Relaxed structures: Fm-3m Li2Te(110) on Fm-3m Li2S(110)

3 cells of Li2Te(110) on 4 of Li2S(110), with [1-1-2] along [1-10]; the film is strained by +0.8% and +0.8% in the plane and −0.3% along its normal. The learned potential PET-MAD placed the film on the substrate, for up to three pairs of terminations. DFT then relaxed up to 6 Å on each side of the interface, with the rest of the substrate held and the rest of the film rigid, and the same atoms of each slab alone.

The interface (120 Li, 36 S and 24 Te atoms), relaxed in r2SCAN+rVV10:
180
Lattice="8.0042 0 0 0 11.3196 0 0 0 48" pbc="T T F"
S 0.004 0 6.816
S 4.006 0 6.816
S 0.004 5.66 6.816
S 4.006 5.66 6.816
Li 2.003 1.264 6.887
Li 6.005 1.264 6.887
Li 2.004 4.395 6.881
Li 6.006 4.395 6.881
Li 2.003 6.924 6.887
Li 6.005 6.924 6.887
Li 2.004 10.054 6.881
Li 6.006 10.054 6.881
S 2.002 2.831 8.746
S 6.004 2.831 8.746
S 2.002 8.49 8.746
S 6.004 8.49 8.746
Li 0.001 1.399 8.788
Li 4.003 1.399 8.788
Li 0 4.262 8.789
Li 4.002 4.262 8.789
Li 0.001 7.059 8.788
Li 4.003 7.059 8.788
Li 0 9.922 8.789
Li 4.002 9.922 8.789
S 0.001 0 10.794
S 4.003 0 10.794
Li 2.001 1.413 10.777
Li 6.003 1.413 10.777
Li 2.003 4.248 10.776
Li 6.005 4.248 10.776
S 0.001 5.66 10.794
S 4.003 5.66 10.794
Li 2.001 7.073 10.777
Li 6.003 7.073 10.777
Li 2.003 9.908 10.776
Li 6.005 9.908 10.776
Li 0 1.415 12.768
Li 4.002 1.415 12.768
S 2.001 2.83 12.768
S 6.003 2.83 12.768
Li 0 4.245 12.768
Li 4.002 4.245 12.768
Li 0 7.075 12.768
Li 4.002 7.075 12.768
S 2.001 8.49 12.768
S 6.003 8.49 12.768
Li 0 9.905 12.768
Li 4.002 9.905 12.768
S 0 0 14.769
S 4.002 0 14.769
Li 2.001 1.415 14.769
Li 6.003 1.415 14.769
Li 2.001 4.245 14.769
Li 6.003 4.245 14.769
S 0 5.66 14.769
S 4.002 5.66 14.769
Li 2.001 7.075 14.769
Li 6.003 7.075 14.769
Li 2.001 9.905 14.769
Li 6.003 9.905 14.769
Li 0 1.415 16.77
Li 4.002 1.415 16.77
S 2.001 2.83 16.77
S 6.003 2.83 16.77
Li 0 4.245 16.77
Li 4.002 4.245 16.77
Li 0 7.075 16.77
Li 4.002 7.075 16.77
S 2.001 8.49 16.77
S 6.003 8.49 16.77
Li 0 9.905 16.77
Li 4.002 9.905 16.77
S 8.003 0.014 18.749
S 3.99 5.676 18.747
Li 2.01 1.41 18.783
Li 5.99 1.414 18.765
Li 2.009 4.234 18.777
Li 5.994 4.253 18.761
S 0.008 5.638 18.753
Li 1.987 7.079 18.773
Li 6.009 7.061 18.753
Li 1.987 9.912 18.776
Li 6.01 9.907 18.762
S 3.998 11.307 18.752
Li 0.011 4.154 20.747
Li 3.994 4.311 20.738
Li 7.997 7.01 20.734
Li 3.995 7.168 20.719
S 6.033 8.461 20.741
Li 7.977 9.915 20.749
Li 4.011 1.401 20.759
Li 7.983 1.413 20.762
S 2.038 2.797 20.841
S 5.963 2.857 20.752
S 1.953 8.52 20.825
Li 4.007 9.904 20.761
S 7.881 0.014 22.677
Li 5.971 1.41 22.671
Li 2.174 4.33 22.749
Li 5.832 4.317 22.721
S 0.029 5.41 22.7
S 3.983 5.914 22.668
Li 1.864 6.956 22.664
Li 6.168 6.999 22.721
Li 5.997 9.888 22.67
S 4.086 11.288 22.689
Li 1.991 1.252 22.84
Li 1.974 10.052 22.844
Li 7.461 5.054 25.045
Li 4.473 6.302 25.037
Li 7.447 10.702 25.044
Li 4.439 0.619 25.056
Te 4.782 3.457 25.223
Te 7.043 7.869 25.247
Te 1.94 11.313 25.674
Li 2.367 2.554 25.963
Li 1.464 8.758 25.973
Te 5.927 0.001 27.542
Te 0.599 3.844 27.491
Li 3.359 4.717 27.545
Te 3.235 7.473 27.498
Li 5.96 2.762 27.554
Li 0.479 6.603 27.558
Li 5.865 8.558 27.567
Li 0.474 0.962 27.703
Li 3.375 10.352 27.714
Te 1.917 0 29.857
Li 4.585 0.943 29.857
Li 1.917 2.83 29.857
Te 4.585 3.773 29.857
Li 7.253 4.716 29.857
Li 4.585 6.603 29.857
Te 7.253 7.546 29.857
Li 1.917 8.49 29.857
Li 7.253 10.376 29.857
Te 5.919 0 32.143
Li 0.583 0.943 32.143
Li 5.919 2.83 32.143
Te 0.583 3.773 32.143
Li 3.251 4.716 32.143
Li 0.583 6.603 32.143
Te 3.251 7.546 32.143
Li 5.919 8.49 32.143
Li 3.251 10.376 32.143
Te 1.917 0 34.428
Li 4.585 0.943 34.428
Li 1.917 2.83 34.428
Te 4.585 3.773 34.428
Li 7.253 4.716 34.428
Li 4.585 6.603 34.428
Te 7.253 7.546 34.428
Li 1.917 8.49 34.428
Li 7.253 10.376 34.428
Te 5.919 0 36.714
Li 0.583 0.943 36.714
Li 5.919 2.83 36.714
Te 0.583 3.773 36.714
Li 3.251 4.716 36.714
Li 0.583 6.603 36.714
Te 3.251 7.546 36.714
Li 5.919 8.49 36.714
Li 3.251 10.376 36.714
Te 1.916 0 39.013
Li 4.597 0.934 38.992
Li 1.899 2.841 38.993
Te 4.584 3.774 39.013
Li 7.265 4.707 38.992
Li 4.567 6.614 38.993
Te 7.252 7.547 39.013
Li 1.929 8.48 38.992
Li 7.235 10.387 38.993
Li 0.415 1.065 41.083
Li 6.094 2.709 41.075
Li 3.083 4.838 41.083
Li 0.758 6.482 41.075
Li 5.751 8.611 41.083
Li 3.426 10.255 41.075
Te 5.919 0.001 41.244
Te 0.583 3.774 41.244
Te 3.251 7.547 41.244

The strained slab of Fm-3m Li2Te(110) alone (48 Li and 24 Te atoms), relaxed in r2SCAN+rVV10:
72
Lattice="8.0042 0 0 0 11.3196 0 0 0 30.24" pbc="T T F"
Te 1.909 0.001 7.163
Te 4.582 3.774 7.161
Te 7.247 7.542 7.165
Li 4.405 1.066 7.337
Li 2.085 2.71 7.333
Li 7.08 4.837 7.334
Li 4.751 6.482 7.333
Li 1.736 8.615 7.335
Li 7.418 10.254 7.341
Li 0.59 0.931 9.412
Li 5.899 2.838 9.415
Te 0.575 3.771 9.395
Li 3.258 4.705 9.409
Li 0.564 6.61 9.413
Te 3.245 7.544 9.393
Li 5.919 8.477 9.413
Li 3.231 10.384 9.415
Te 5.909 11.318 9.394
Li 4.578 0.94 11.693
Li 1.909 2.827 11.693
Te 4.578 3.77 11.693
Li 7.246 4.713 11.693
Li 4.578 6.6 11.693
Te 7.246 7.543 11.693
Li 1.909 8.487 11.693
Li 7.246 10.373 11.693
Te 1.909 11.317 11.693
Li 0.576 0.94 13.978
Li 5.912 2.827 13.978
Te 0.576 3.77 13.978
Li 3.244 4.713 13.978
Li 0.576 6.6 13.978
Te 3.244 7.543 13.978
Li 5.912 8.487 13.978
Li 3.244 10.373 13.978
Te 5.912 11.317 13.978
Li 4.578 0.94 16.264
Li 1.909 2.827 16.264
Te 4.578 3.77 16.264
Li 7.246 4.713 16.264
Li 4.578 6.6 16.264
Te 7.246 7.543 16.264
Li 1.909 8.487 16.264
Li 7.246 10.373 16.264
Te 1.909 11.317 16.264
Li 0.576 0.94 18.549
Li 5.912 2.827 18.549
Te 0.576 3.77 18.549
Li 3.244 4.713 18.549
Li 0.576 6.6 18.549
Te 3.244 7.543 18.549
Li 5.912 8.487 18.549
Li 3.244 10.373 18.549
Te 5.912 11.317 18.549
Li 4.59 0.931 20.827
Li 1.892 2.838 20.829
Te 4.576 3.771 20.849
Li 7.257 4.704 20.827
Li 4.56 6.611 20.829
Te 7.244 7.544 20.849
Li 1.921 8.478 20.827
Li 7.228 10.384 20.829
Te 1.908 11.317 20.849
Li 0.407 1.062 22.919
Li 6.086 2.706 22.91
Li 3.076 4.835 22.919
Li 0.75 6.479 22.91
Li 5.744 8.608 22.919
Li 3.418 10.252 22.91
Te 0.576 3.771 23.079
Te 3.244 7.544 23.079
Te 5.912 11.318 23.079
